Relaxed structures: I-42d CdSnAs2(100) on Fd-3m CoCr2O4(100)

1 cell of CdSnAs2(100) on 2 of CoCr2O4(100), with [010] along [011]; the film is strained by −2.1% and −4.1% in the plane and +3.7% along its normal. The learned potential PET-MAD placed the film on the substrate, for up to three pairs of terminations. DFT then relaxed up to 6 Å on each side of the interface, with the rest of the substrate held and the rest of the film rigid, and the same atoms of each slab alone.

The interface (32 As, 16 Cd, 18 Co, 36 Cr, 72 O and 16 Sn atoms), relaxed in r2SCAN+rVV10:
190
Lattice="5.8707 0 0 0 11.7414 0 0 0 60.48" pbc="T T F"
O 4.264 0.396 7.819
O 4.264 6.267 7.819
O 1.461 2.316 8.206
O 1.461 8.187 8.206
Cr 2.861 1.28 8.288
Cr 2.861 7.15 8.288
Co 5.339 0.039 9.288
Co 5.339 5.91 9.288
Cr 1.395 2.934 10.01
Cr 1.395 8.805 10.01
O 2.88 4.177 10.14
O 2.88 10.048 10.14
O 2.974 1.539 10.223
O 5.774 4.269 10.233
O 2.974 7.41 10.223
O 5.774 10.14 10.233
O 5.75 1.637 10.369
O 5.75 7.508 10.369
Cr 4.267 2.959 10.458
Cr 4.267 8.829 10.458
Co 2.92 5.746 11.297
Co 2.92 11.616 11.297
O 1.301 2.946 12.178
O 1.301 8.817 12.178
Cr 0.012 1.48 12.333
O 4.528 2.964 12.337
Cr 0.025 4.402 12.334
Cr 0.012 7.35 12.333
O 4.528 8.835 12.337
Cr 0.025 10.272 12.334
O 1.327 5.868 12.421
O 4.547 5.855 12.42
O 1.327 11.738 12.421
O 4.547 11.726 12.42
Co 2.854 2.935 13.372
Co 2.854 8.806 13.372
O 0 1.339 14.32
O 0 4.532 14.32
O 0 7.21 14.32
O 0 10.402 14.32
Cr 1.468 0 14.41
Cr 4.403 0 14.41
Cr 1.468 5.871 14.41
Cr 4.403 5.871 14.41
O 2.935 1.339 14.501
O 2.935 4.532 14.501
O 2.935 7.21 14.501
O 2.935 10.402 14.501
Co 0 2.935 15.448
Co 0 8.806 15.448
O 1.596 0 16.395
O 4.275 0 16.395
O 1.596 5.871 16.395
O 4.275 5.871 16.395
Cr 2.935 1.468 16.486
Cr 2.935 4.403 16.486
Cr 2.935 7.338 16.486
Cr 2.935 10.274 16.486
O 1.596 2.935 16.577
O 4.275 2.935 16.577
O 1.596 8.806 16.577
O 4.275 8.806 16.577
Co 0 0 17.524
Co 0 5.871 17.524
O 2.935 1.596 18.471
O 2.935 4.275 18.471
O 2.935 7.467 18.471
O 2.935 10.145 18.471
Cr 1.468 2.935 18.562
Cr 4.403 2.935 18.562
Cr 1.468 8.806 18.562
Cr 4.403 8.806 18.562
O 0 1.596 18.652
O 0 4.275 18.652
O 0 7.467 18.652
O 0 10.145 18.652
Co 2.935 0 19.599
Co 2.935 5.871 19.599
O 1.339 2.935 20.546
O 4.532 2.935 20.546
O 1.339 8.806 20.546
O 4.532 8.806 20.546
Cr 0 1.468 20.637
Cr 0 4.403 20.637
Cr 0 7.338 20.637
Cr 0 10.274 20.637
O 1.339 0 20.728
O 4.532 0 20.728
O 1.339 5.871 20.728
O 4.532 5.871 20.728
Co 2.934 2.923 21.681
Co 2.932 8.809 21.688
O 5.868 1.322 22.604
O 5.852 4.565 22.598
O 5.853 7.224 22.613
O 5.859 10.409 22.622
Cr 4.383 0.004 22.715
Cr 1.437 5.892 22.704
Cr 4.383 5.907 22.707
Cr 1.469 11.736 22.709
O 2.916 1.331 22.812
O 2.912 4.567 22.782
O 2.895 7.218 22.823
O 2.931 10.399 22.829
Co 0.05 2.943 23.69
Co 0.034 8.811 23.774
O 1.632 0.003 24.69
O 4.22 0.025 24.688
O 4.261 2.998 24.698
Cr 2.895 4.388 24.683
O 1.542 5.853 24.712
O 4.243 5.883 24.662
Cr 2.894 1.56 24.83
O 1.617 2.994 24.766
Cr 2.841 7.337 24.831
Cr 2.908 10.248 24.829
O 1.597 8.82 24.878
O 4.249 8.774 24.874
Co 5.861 0.086 25.575
Co 5.814 5.784 25.829
Cr 4.879 2.7 26.548
O 3.237 1.983 26.743
Cr 4.724 8.248 26.66
O 3.16 7.209 26.767
O 5.257 4.404 26.985
As 3.196 10.125 27.405
O 0.217 7.117 27.468
As 0.261 0.941 27.695
Sn 1.885 8.04 28.327
Cd 2.263 2.182 28.713
Cd 4.989 5.422 28.909
Sn 4.784 11.14 29.188
As 3.231 6.757 30.217
As 0.449 9.381 30.246
As 0.595 3.742 30.302
As 3.282 0.855 30.671
Sn 4.902 2.387 31.942
Sn 1.893 5.285 31.919
Cd 4.748 8.169 31.916
Cd 1.688 10.923 31.957
As 0.437 0.878 33.512
As 3.374 3.813 33.463
As 0.442 6.751 33.515
As 3.377 9.686 33.562
Cd 1.907 2.367 35.099
Cd 4.842 5.256 35.099
Sn 1.909 8.201 35.098
Sn 4.842 11.169 35.099
As 0.439 9.684 36.637
As 3.377 0.88 36.688
As 0.441 3.815 36.735
As 3.373 6.748 36.686
Sn 4.844 2.33 38.271
Sn 1.907 5.299 38.272
Cd 4.843 8.238 38.272
Cd 1.907 11.127 38.272
As 3.374 3.813 39.81
As 0.437 0.878 39.859
As 0.442 6.751 39.861
As 3.377 9.686 39.909
Cd 1.907 2.367 41.446
Cd 4.842 5.256 41.445
Sn 1.909 8.201 41.445
Sn 4.842 11.169 41.446
As 3.377 0.88 43.035
As 3.373 6.748 43.032
As 0.439 9.684 42.983
As 0.441 3.815 43.082
Sn 4.844 2.33 44.618
Sn 1.907 5.299 44.619
Cd 4.843 8.238 44.619
Cd 1.907 11.127 44.619
As 0.437 0.878 46.206
As 3.374 3.813 46.157
As 0.442 6.751 46.208
As 3.377 9.686 46.255
Cd 1.98 2.32 47.725
Cd 4.774 5.321 47.802
Sn 1.884 8.246 47.797
Sn 4.794 11.166 47.834
As 0.532 3.828 49.211
As 3.511 1.042 49.432
As 3.265 6.782 49.404
As 0.414 9.689 49.449
Cd 1.349 0.161 50.551
Cd 5.256 7.65 50.813
Sn 5.313 2.257 50.959
Sn 1.987 5.092 50.952
As 4.101 4.15 52.479
As 0.008 5.873 52.623

The slab of Fd-3m CoCr2O4(100) alone (18 Co, 36 Cr and 72 O atoms), relaxed in r2SCAN+rVV10:
126
Lattice="5.8707 0 0 0 11.7414 0 0 0 33.6" pbc="T T F"
O 4.264 0.396 7.014
O 4.264 6.267 7.014
O 1.461 2.316 7.402
O 1.461 8.187 7.402
Cr 2.861 1.28 7.484
Cr 2.861 7.15 7.484
Co 5.339 0.039 8.484
Co 5.339 5.91 8.484
Cr 1.395 2.934 9.206
Cr 1.395 8.805 9.206
O 2.88 4.177 9.336
O 2.88 10.048 9.336
O 2.974 1.539 9.418
O 5.774 4.269 9.428
O 2.974 7.41 9.418
O 5.774 10.14 9.428
O 5.75 1.637 9.565
O 5.75 7.508 9.565
Cr 4.267 2.959 9.654
Cr 4.267 8.829 9.654
Co 2.92 5.746 10.493
Co 2.92 11.616 10.493
O 1.301 2.946 11.373
O 1.301 8.817 11.373
Cr 0.012 1.48 11.528
O 4.528 2.964 11.532
Cr 0.025 4.402 11.53
Cr 0.012 7.35 11.528
O 4.528 8.835 11.532
Cr 0.025 10.272 11.53
O 1.327 5.868 11.617
O 4.547 5.855 11.616
O 1.327 11.738 11.617
O 4.547 11.726 11.616
Co 2.854 2.935 12.568
Co 2.854 8.806 12.568
O 0 1.339 13.515
O 0 4.532 13.515
O 0 7.21 13.515
O 0 10.402 13.515
Cr 1.468 0 13.606
Cr 4.403 0 13.606
Cr 1.468 5.871 13.606
Cr 4.403 5.871 13.606
O 2.935 1.339 13.697
O 2.935 4.532 13.697
O 2.935 7.21 13.697
O 2.935 10.402 13.697
Co 0 2.935 14.644
Co 0 8.806 14.644
O 1.596 0 15.591
O 4.275 0 15.591
O 1.596 5.871 15.591
O 4.275 5.871 15.591
Cr 2.935 1.468 15.682
Cr 2.935 4.403 15.682
Cr 2.935 7.338 15.682
Cr 2.935 10.274 15.682
O 1.596 2.935 15.773
O 4.275 2.935 15.773
O 1.596 8.806 15.773
O 4.275 8.806 15.773
Co 0 0 16.72
Co 0 5.871 16.72
O 2.935 1.596 17.666
O 2.935 4.275 17.666
O 2.935 7.467 17.666
O 2.935 10.145 17.666
O 0 1.596 17.848
Cr 1.468 2.935 17.757
Cr 4.403 2.935 17.757
O 0 4.275 17.848
O 0 7.467 17.848
Cr 1.468 8.806 17.757
Cr 4.403 8.806 17.757
O 0 10.145 17.848
Co 2.935 0 18.795
Co 2.935 5.871 18.795
O 1.339 2.935 19.742
O 4.532 2.935 19.742
O 1.339 8.806 19.742
O 4.532 8.806 19.742
Cr 0 1.468 19.833
Cr 0 4.403 19.833
Cr 0 7.338 19.833
Cr 0 10.274 19.833
O 1.339 0 19.924
O 4.532 0 19.924
O 1.339 5.871 19.924
O 4.532 5.871 19.924
Co 2.937 2.914 20.871
Co 2.934 8.729 20.906
O 5.869 1.329 21.798
O 0.007 4.521 21.784
O 0.011 7.159 21.806
O 5.866 10.419 21.816
Cr 1.468 0.021 21.894
Cr 4.386 0.023 21.891
Cr 1.49 5.851 21.922
Cr 4.395 5.865 21.932
O 2.922 1.324 21.993
O 2.955 4.52 22.018
O 2.932 7.168 22.015
O 2.922 10.388 22.015
Co 5.867 8.715 22.829
Co 0.1 2.931 22.931
O 1.596 0.01 23.892
Cr 2.951 4.336 23.925
O 1.496 5.635 23.923
O 4.41 5.709 23.915
Cr 2.922 10.289 23.923
O 4.273 11.714 23.858
O 1.671 2.943 24.018
O 4.307 2.884 23.967
Cr 2.905 1.479 24.067
O 4.464 9.136 24.198
O 1.33 9.237 24.275
Co 5.864 10.759 24.414
Cr 1.427 7.412 24.708
Cr 4.34 7.389 24.796
Co 0.114 5.179 25.257
Cr 4.843 2.448 25.745
O 5.838 7.065 25.771
O 2.902 7.325 25.754
O 3.342 1.55 25.908
O 5.357 3.954 26.411

The strained slab of I-42d CdSnAs2(100) alone (32 As, 16 Cd and 16 Sn atoms), relaxed in r2SCAN+rVV10:
64
Lattice="5.8707 0 0 0 11.7414 0 0 0 40.32" pbc="T T F"
As 0.809 0.079 7.428
As 2.596 10.103 7.563
Sn 1.384 8.19 9.072
Sn 4.702 11.029 9.098
Cd 1.424 1.844 9.238
Cd 5.342 6.105 9.447
As 3.437 0.995 10.63
As 0.412 3.895 10.579
As 3.182 6.962 10.59
As 0.279 9.746 10.82
Sn 4.818 2.463 12.231
Sn 1.899 5.362 12.199
Cd 1.916 11.255 12.198
Cd 4.69 8.243 12.297
As 0.385 0.954 13.813
As 3.322 3.89 13.764
As 0.39 6.827 13.815
As 3.324 9.763 13.863
Cd 1.855 2.443 15.4
Cd 4.79 5.333 15.4
Sn 1.857 8.277 15.399
Sn 4.79 11.246 15.4
As 0.386 9.761 16.937
As 3.325 0.956 16.989
As 0.389 3.892 17.036
As 3.32 6.825 16.986
Sn 4.792 2.406 18.572
Sn 1.854 5.375 18.573
Cd 4.79 8.314 18.573
Cd 1.854 11.203 18.573
As 3.322 3.89 20.111
As 0.385 0.954 20.16
As 0.39 6.827 20.162
As 3.324 9.763 20.209
Cd 1.855 2.443 21.747
Cd 4.79 5.333 21.746
Sn 1.857 8.277 21.745
Sn 4.79 11.246 21.746
As 3.325 0.956 23.335
As 3.32 6.825 23.333
As 0.386 9.761 23.284
As 0.389 3.892 23.383
Sn 4.792 2.406 24.919
Sn 1.854 5.375 24.92
Cd 4.79 8.314 24.92
Cd 1.854 11.203 24.92
As 0.385 0.954 26.507
As 3.322 3.89 26.457
As 0.39 6.827 26.509
As 3.324 9.763 26.556
Cd 1.928 2.397 28.026
Cd 4.722 5.397 28.103
Sn 1.831 8.323 28.098
Sn 4.742 11.243 28.135
As 0.48 3.904 29.512
As 3.459 1.119 29.733
As 3.213 6.859 29.705
As 0.361 9.765 29.749
Cd 1.297 0.237 30.852
Cd 5.204 7.726 31.114
Sn 5.261 2.333 31.26
Sn 1.935 5.169 31.253
As 4.049 4.227 32.78
As 5.826 5.949 32.923

The interface (32 As, 16 Cd, 18 Co, 36 Cr, 72 O and 16 Sn atoms), relaxed in r2SCAN+rVV10:
190
Lattice="5.8707 0 0 0 11.7414 0 0 0 60.48" pbc="T T F"
O 1.274 0.943 7.835
O 4.358 5.596 7.812
O 1.274 6.814 7.835
O 4.358 11.467 7.812
Cr 2.889 0.494 8.178
Cr 2.889 6.365 8.178
Co 5.846 0.055 8.87
Co 5.846 5.925 8.87
O 2.992 1.593 9.926
O 2.992 7.464 9.926
O 2.875 4.175 9.977
O 2.875 10.046 9.977
Cr 1.483 2.883 10.122
O 0.007 4.242 10.103
Cr 1.483 8.754 10.122
O 0.007 10.113 10.103
O 5.824 1.663 10.184
Cr 4.352 2.994 10.176
O 5.824 7.534 10.184
Cr 4.352 8.865 10.176
Co 2.94 5.802 11.109
Co 2.94 11.673 11.109
O 1.328 2.924 12.085
O 4.535 2.963 12.11
Cr 0.02 4.411 12.144
O 1.328 8.795 12.085
O 4.535 8.833 12.11
Cr 0.02 10.282 12.144
O 1.333 0.003 12.241
Cr 5.854 1.473 12.162
O 1.333 5.874 12.241
O 4.54 5.866 12.245
Cr 5.854 7.343 12.162
O 4.54 11.737 12.245
Co 2.923 2.937 13.22
Co 2.923 8.807 13.22
O 0 1.339 14.146
O 0 4.532 14.146
O 0 7.21 14.146
O 0 10.402 14.146
Cr 1.468 0 14.237
Cr 4.403 0 14.237
Cr 1.468 5.871 14.237
Cr 4.403 5.871 14.237
O 2.935 1.339 14.328
O 2.935 4.532 14.328
O 2.935 7.21 14.328
O 2.935 10.402 14.328
Co 0 2.935 15.274
Co 0 8.806 15.274
O 1.596 0 16.222
O 4.275 0 16.222
O 1.596 5.871 16.222
O 4.275 5.871 16.222
Cr 2.935 1.468 16.312
Cr 2.935 4.403 16.312
Cr 2.935 7.338 16.312
Cr 2.935 10.274 16.312
O 1.596 2.935 16.403
O 4.275 2.935 16.403
O 1.596 8.806 16.403
O 4.275 8.806 16.403
Co 0 0 17.35
Co 0 5.871 17.35
O 2.935 1.596 18.297
O 2.935 4.275 18.297
O 2.935 7.467 18.297
O 2.935 10.145 18.297
Cr 1.468 2.935 18.388
Cr 4.403 2.935 18.388
Cr 1.468 8.806 18.388
Cr 4.403 8.806 18.388
O 0 1.596 18.479
O 0 4.275 18.479
O 0 7.467 18.479
O 0 10.145 18.479
Co 2.935 0 19.426
Co 2.935 5.871 19.426
O 1.339 2.935 20.373
O 4.532 2.935 20.373
O 1.339 8.806 20.373
O 4.532 8.806 20.373
Cr 0 1.468 20.464
Cr 0 4.403 20.464
Cr 0 7.338 20.464
Cr 0 10.274 20.464
O 1.339 0 20.554
O 4.532 0 20.554
O 1.339 5.871 20.554
O 4.532 5.871 20.554
Co 2.936 2.947 21.505
Co 2.933 8.825 21.505
O 0 1.335 22.427
O 0.008 4.546 22.43
O 0.001 7.207 22.447
O 5.861 10.416 22.446
Cr 1.483 5.871 22.525
Cr 4.396 5.866 22.526
Cr 1.453 0.004 22.553
Cr 4.398 0.015 22.553
O 2.944 7.205 22.594
O 2.929 10.432 22.629
O 2.916 1.354 22.651
O 2.934 4.521 22.654
Co 0.064 2.937 23.514
Co 0.046 8.823 23.621
O 4.246 0.054 24.52
O 1.656 5.883 24.485
O 4.235 5.874 24.479
O 1.591 0.033 24.552
Cr 2.916 1.516 24.593
Cr 2.921 7.405 24.57
O 1.66 8.827 24.631
Cr 2.923 10.268 24.603
O 4.342 2.896 24.681
O 1.578 2.967 24.746
Cr 2.948 4.38 24.687
O 4.27 8.831 24.724
Co 0 5.902 25.38
Co 5.858 0.106 25.706
Cr 5.619 3.218 26.217
Cr 4.477 8.877 26.676
O 5.484 7.212 26.796
O 0.616 4.855 26.938
O 5.196 10.558 26.9
O 0.183 1.562 26.972
As 3.443 3.784 27.234
As 0.462 6.279 28.066
Cd 1.761 2.149 28.462
Sn 2.452 8.254 28.571
Cd 5.1 11.414 28.856
Sn 4.382 4.995 29.312
As 0.529 9.451 30.099
As 3.2 0.731 30.292
As 0.34 3.454 30.345
As 3.108 6.746 30.645
Sn 4.747 2.065 31.939
Cd 4.967 8.083 31.894
Sn 1.839 10.851 31.88
Cd 1.728 4.95 31.97
As 0.4 0.645 33.455
As 3.337 3.581 33.504
As 3.332 9.449 33.506
As 0.398 6.514 33.553
Cd 1.867 2.092 35.091
Sn 4.803 5.031 35.091
Sn 1.865 8 35.089
Cd 4.803 10.944 35.09
As 3.336 6.516 36.628
As 3.333 0.643 36.727
As 0.397 3.579 36.679
As 0.401 9.452 36.677
Sn 4.801 2.129 38.263
Cd 1.867 5.073 38.264
Cd 4.802 7.963 38.264
Sn 1.867 10.901 38.264
As 0.4 0.645 39.801
As 3.337 3.581 39.85
As 0.398 6.514 39.9
As 3.332 9.449 39.853
Cd 1.867 2.092 41.437
Sn 4.803 5.031 41.437
Sn 1.865 8 41.436
Cd 4.803 10.944 41.437
As 0.397 3.579 43.026
As 3.336 6.516 42.975
As 0.401 9.452 43.024
As 3.333 0.643 43.074
Sn 4.801 2.129 44.609
Cd 1.867 5.073 44.61
Cd 4.802 7.963 44.611
Sn 1.867 10.901 44.611
As 0.4 0.645 46.148
As 3.337 3.581 46.197
As 0.398 6.514 46.247
As 3.332 9.449 46.199
Cd 1.794 2.139 47.717
Sn 4.851 5.034 47.825
Sn 1.89 7.954 47.789
Cd 4.87 10.879 47.794
As 3.242 0.631 49.203
As 0.263 3.417 49.424
As 3.36 6.511 49.44
As 0.509 9.418 49.395
Cd 2.425 4.298 50.542
Cd 4.389 8.55 50.805
Sn 1.787 11.108 50.943
Sn 4.332 2.202 50.951
As 5.544 0.308 52.471
As 3.766 10.328 52.614
